Relaxed structures from a DFT study of these cases:
- Nb (Im-3m)
- pseudomorphic Nb on Pt(100)

They can include metastable forms and reference structures, such as a clean host or a free molecule. Learned potentials proposed many of the starting structures, and made any amorphous part.

Whole layers (NbPt9, net moment 1.2 μB), relaxed in r2SCAN+rVV10 with the first 2 atoms held:
10
Lattice="2.7759 0 0 0 2.7759 0 0 0 37.7" pbc="T T F"
Pt 0 0 2
Pt 1.388 1.388 3.963
Pt 0 0 5.912
Pt 1.388 1.388 7.875
Pt 2.776 2.776 9.84
Pt 1.388 1.388 11.799
Pt 0 0 13.759
Pt 1.388 1.388 15.732
Pt 0 0 17.793
Nb 1.388 1.388 19.76

Whole layers (NbPt9), relaxed in PBEsol with the first 2 atoms held:
10
Lattice="2.7707 0 0 0 2.7707 0 0 0 37.6299" pbc="T T F"
Pt 0 0 1.996
Pt 1.385 1.385 3.955
Pt 0 0 5.902
Pt 1.385 1.385 7.86
Pt 0 0 9.821
Pt 1.385 1.385 11.777
Pt 0 0 13.733
Pt 1.385 1.385 15.699
Pt 0 0 17.749
Nb 1.385 1.385 19.697

Whole layers (NbPt9), relaxed in rev-vdW-DF2 with the first 2 atoms held:
10
Lattice="2.7964 0 0 0 2.7964 0 0 0 37.9786" pbc="T T F"
Pt 0 0 2.015
Pt 1.398 1.398 3.992
Pt 0 0 5.957
Pt 1.398 1.398 7.933
Pt 0 0 9.912
Pt 1.398 1.398 11.886
Pt 0 0 13.861
Pt 1.398 1.398 15.845
Pt 0 0 17.92
Nb 1.398 1.398 19.876

Whole layers (NbPt9), relaxed in RPBE with the first 2 atoms held:
10
Lattice="2.8235 0 0 0 2.8235 0 0 0 38.3462" pbc="T T F"
Pt 0 0 2.034
Pt 1.412 1.412 4.031
Pt 0 0 6.013
Pt 1.412 1.412 8.009
Pt 0 0 10.007
Pt 1.412 1.412 12
Pt 0 0 13.993
Pt 1.412 1.412 15.997
Pt 0 0 18.102
Nb 1.412 1.412 20.063

Whole layers (Nb2Pt9, net moment 1 μB), relaxed in r2SCAN+rVV10 with the first 2 atoms held:
11
Lattice="2.7759 0 0 0 2.7759 0 0 0 37.7" pbc="T T F"
Pt 0 0 2
Pt 1.388 1.388 3.963
Pt 0 0 5.915
Pt 1.388 1.388 7.88
Pt 0 0 9.848
Pt 1.388 1.388 11.808
Pt 0 0 13.767
Pt 1.388 1.388 15.739
Pt 0 0 17.807
Nb 1.388 1.388 19.812
Nb 0 0 22.078

Whole layers (Nb2Pt9), relaxed in PBEsol with the first 2 atoms held:
11
Lattice="2.7707 0 0 0 2.7707 0 0 0 37.6299" pbc="T T F"
Pt 0 0 1.996
Pt 1.385 1.385 3.955
Pt 0 0 5.903
Pt 1.385 1.385 7.862
Pt 0 0 9.824
Pt 1.385 1.385 11.781
Pt 0 0 13.737
Pt 1.385 1.385 15.702
Pt 0 0 17.763
Nb 1.385 1.385 19.751
Nb 0 0 21.994

Whole layers (Nb2Pt9), relaxed in rev-vdW-DF2 with the first 2 atoms held:
11
Lattice="2.7964 0 0 0 2.7964 0 0 0 37.9786" pbc="T T F"
Pt 0 0 2.015
Pt 1.398 1.398 3.992
Pt 0 0 5.957
Pt 1.398 1.398 7.934
Pt 0 0 9.913
Pt 1.398 1.398 11.888
Pt 0 0 13.862
Pt 1.398 1.398 15.847
Pt 0 0 17.932
Nb 1.398 1.398 19.925
Nb 0 0 22.178

Whole layers (Nb2Pt9), relaxed in RPBE with the first 2 atoms held:
11
Lattice="2.8235 0 0 0 2.8235 0 0 0 38.3462" pbc="T T F"
Pt 0 0 2.034
Pt 1.412 1.412 4.031
Pt 0 0 6.014
Pt 1.412 1.412 8.01
Pt 0 0 10.01
Pt 1.412 1.412 12.004
Pt 0 0 13.997
Pt 1.412 1.412 16.001
Pt 0 0 18.113
Nb 1.412 1.412 20.121
Nb 0 0 22.389

Whole layers (Nb3Pt9, net moment 1 μB), relaxed in r2SCAN+rVV10 with the first 2 atoms held:
12
Lattice="2.7759 0 0 0 2.7759 0 0 0 37.7" pbc="T T F"
Pt 0 0 2
Pt 1.388 1.388 3.963
Pt 0 0 5.914
Pt 1.388 1.388 7.879
Pt 0 0 9.846
Pt 1.388 1.388 11.806
Pt 0 0 13.768
Pt 1.388 1.388 15.738
Pt 0 0 17.803
Nb 1.388 1.388 19.807
Nb 0 0 22.199
Nb 1.388 1.388 24.532

Whole layers (Nb3Pt9), relaxed in PBEsol with the first 2 atoms held:
12
Lattice="2.7707 0 0 0 2.7707 0 0 0 37.6299" pbc="T T F"
Pt 0 0 1.996
Pt 1.385 1.385 3.955
Pt 0 0 5.902
Pt 1.385 1.385 7.861
Pt 0 0 9.822
Pt 1.385 1.385 11.779
Pt 0 0 13.738
Pt 1.385 1.385 15.702
Pt 0 0 17.757
Nb 1.385 1.385 19.746
Nb 0 0 22.115
Nb 1.385 1.385 24.414

Whole layers (Nb3Pt9), relaxed in rev-vdW-DF2 with the first 2 atoms held:
12
Lattice="2.7964 0 0 0 2.7964 0 0 0 37.9786" pbc="T T F"
Pt 0 0 2.015
Pt 1.398 1.398 3.992
Pt 0 0 5.957
Pt 1.398 1.398 7.933
Pt 0 0 9.913
Pt 1.398 1.398 11.887
Pt 0 0 13.864
Pt 1.398 1.398 15.848
Pt 0 0 17.927
Nb 1.398 1.398 19.923
Nb 0 0 22.296
Nb 1.398 1.398 24.607

Whole layers (Nb3Pt9), relaxed in RPBE with the first 2 atoms held:
12
Lattice="2.8235 0 0 0 2.8235 0 0 0 38.3462" pbc="T T F"
Pt 0 0 2.034
Pt 1.412 1.412 4.031
Pt 0 0 6.013
Pt 1.412 1.412 8.008
Pt 0 0 10.007
Pt 1.412 1.412 12.001
Pt 0 0 13.996
Pt 1.412 1.412 15.998
Pt 0 0 18.105
Nb 1.412 1.412 20.112
Nb 0 0 22.511
Nb 1.412 1.412 24.84

Whole layers (NbPt9), relaxed in r2SCAN+rVV10 with the first 2 atoms held:
10
Lattice="2.7759 0 0 0 2.7759 0 0 0 37.7" pbc="T T F"
Pt 0 0 2
Pt 1.388 1.388 3.963
Pt 2.776 2.776 5.913
Pt 1.388 1.388 7.873
Pt 2.776 2.776 9.835
Pt 1.388 1.388 11.798
Pt 0 0 13.773
Pt 1.388 1.388 15.852
Nb 0 0 17.817
Pt 1.389 1.389 19.724

Whole layers (NbPt9), relaxed in PBEsol with the first 2 atoms held:
10
Lattice="2.7707 0 0 0 2.7707 0 0 0 37.6299" pbc="T T F"
Pt 0 0 1.996
Pt 1.385 1.385 3.955
Pt 0 0 5.901
Pt 1.385 1.385 7.856
Pt 0 0 9.813
Pt 1.385 1.385 11.771
Pt 0 0 13.737
Pt 1.386 1.386 15.807
Nb 0 0 17.762
Pt 1.386 1.386 19.654

Whole layers (NbPt9), relaxed in rev-vdW-DF2 with the first 2 atoms held:
10
Lattice="2.7964 0 0 0 2.7964 0 0 0 37.9786" pbc="T T F"
Pt 0 0 2.015
Pt 1.398 1.398 3.992
Pt 0 0 5.956
Pt 1.398 1.398 7.93
Pt 0 0 9.904
Pt 1.398 1.398 11.881
Pt 0 0 13.867
Pt 1.398 1.398 15.962
Nb 0 0 17.921
Pt 1.398 1.398 19.827

Whole layers (NbPt9), relaxed in RPBE with the first 2 atoms held:
10
Lattice="2.8235 0 0 0 2.8235 0 0 0 38.3462" pbc="T T F"
Pt 0 0 2.034
Pt 1.412 1.412 4.031
Pt 0 0 6.013
Pt 1.412 1.412 8.007
Pt 0 0 10.001
Pt 1.411 1.411 11.998
Pt 2.823 2.823 14.002
Pt 1.411 1.411 16.126
Nb 2.823 2.823 18.093
Pt 1.411 1.411 20.012
